Crystal record: HfRuI6 (P-31m)

The starting structure is a guess, made by putting other elements into another crystal's structure, and relaxing or resizing it with learned potentials.

r2SCAN+rVV10: meta-GGA DFT (VASP), gave the structure
HSE06: hybrid DFT (Quantum ESPRESSO), at the r2SCAN+rVV10 geometry
rev-vdW-DF2: plane-wave DFT (Quantum ESPRESSO), relaxed for itself

Computing times, on virtual CPUs of a shared Intel Xeon server
Method | k-points | One run
r2SCAN+rVV10 (VASP) | 4×4×4 | not given
rev-vdW-DF2 (Quantum ESPRESSO) | 4×4×4 | 2.7 min on 8 CPUs
r2SCAN (VASP) | 4×4×4 | not given
TASK (GPAW) | 4×4×4 | not given
B1WC (VASP) | 2×2×2 | not given
HSE06 (Quantum ESPRESSO) | 2×2×2 | 7.5 min on 8 CPUs
PBEsol+DMFT (w2dynamics) | 6×6×6 | not given
One run is the wall time to compute the 8-atom cell from scratch, at fixed geometry with those k-points, plus any analysis of its bands, orbitals and charges, which differs between methods. DMFT's k-points and times are for primitive cells, which can have fewer atoms, and one run covers its bands and all the iterations of its loop.

Spin-orbit coupling is left out of the properties listed below, though the crystal holds I. The formation energy's elemental references include the I2 molecule.

The crystal is trigonal (P-31m). Its primitive cell in extended XYZ format, in Å:
8
Lattice="7.1559 0 0 -3.578 6.1972 0 0 0 6.4598" pbc="T T T"
Ru 0 0 3.23
I 2.258 0 1.695
I 4.898 0 4.765
I -1.129 1.956 1.695
I -2.449 4.241 4.765
I 2.449 4.241 1.695
I 1.129 1.956 4.765
Hf 0 0 0

Property | Method and value
Band gap (eV) | r2SCAN+rVV10 gives 1.43, HSE06 gives 2.18, rev-vdW-DF2 gives 1.07
Formation energy (eV/atom) | r2SCAN+rVV10 gives −0.987, rev-vdW-DF2 gives −0.888
Volume per atom (Å³) | r2SCAN+rVV10 gives 35.81, rev-vdW-DF2 gives 35.83
Bulk modulus (GPa) | r2SCAN+rVV10 gives 14, rev-vdW-DF2 gives 13

In r2SCAN+rVV10 the gap is direct; the valence edge is mainly Ru d; the conduction edge is mainly Ru d and Hf d. Local-orbital LDA in the program SIESTA disagrees on the volume per atom, giving 32.52 Å³. LDA in the program GPAW disagrees on the volume per atom, giving 32.93 Å³. Dynamical mean-field theory (PBEsol+DMFT in w2dynamics; U = 4.8 eV and J = 0.62 eV on Ru d; a static U of 3 eV on I p) describes the paramagnet at 600 K. Such results depend on U and J, and a gap is typically 0.6 eV off. The paramagnet is an insulator, whose states are 73% Ru d just below the gap and 38% just above. It has a gap of about 1.4 eV and no large unscreened d moment.

At 0 K, rev-vdW-DF2 in the program VASP finds it unstable, with imaginary vibration at the zone centre (down to 48i cm⁻¹).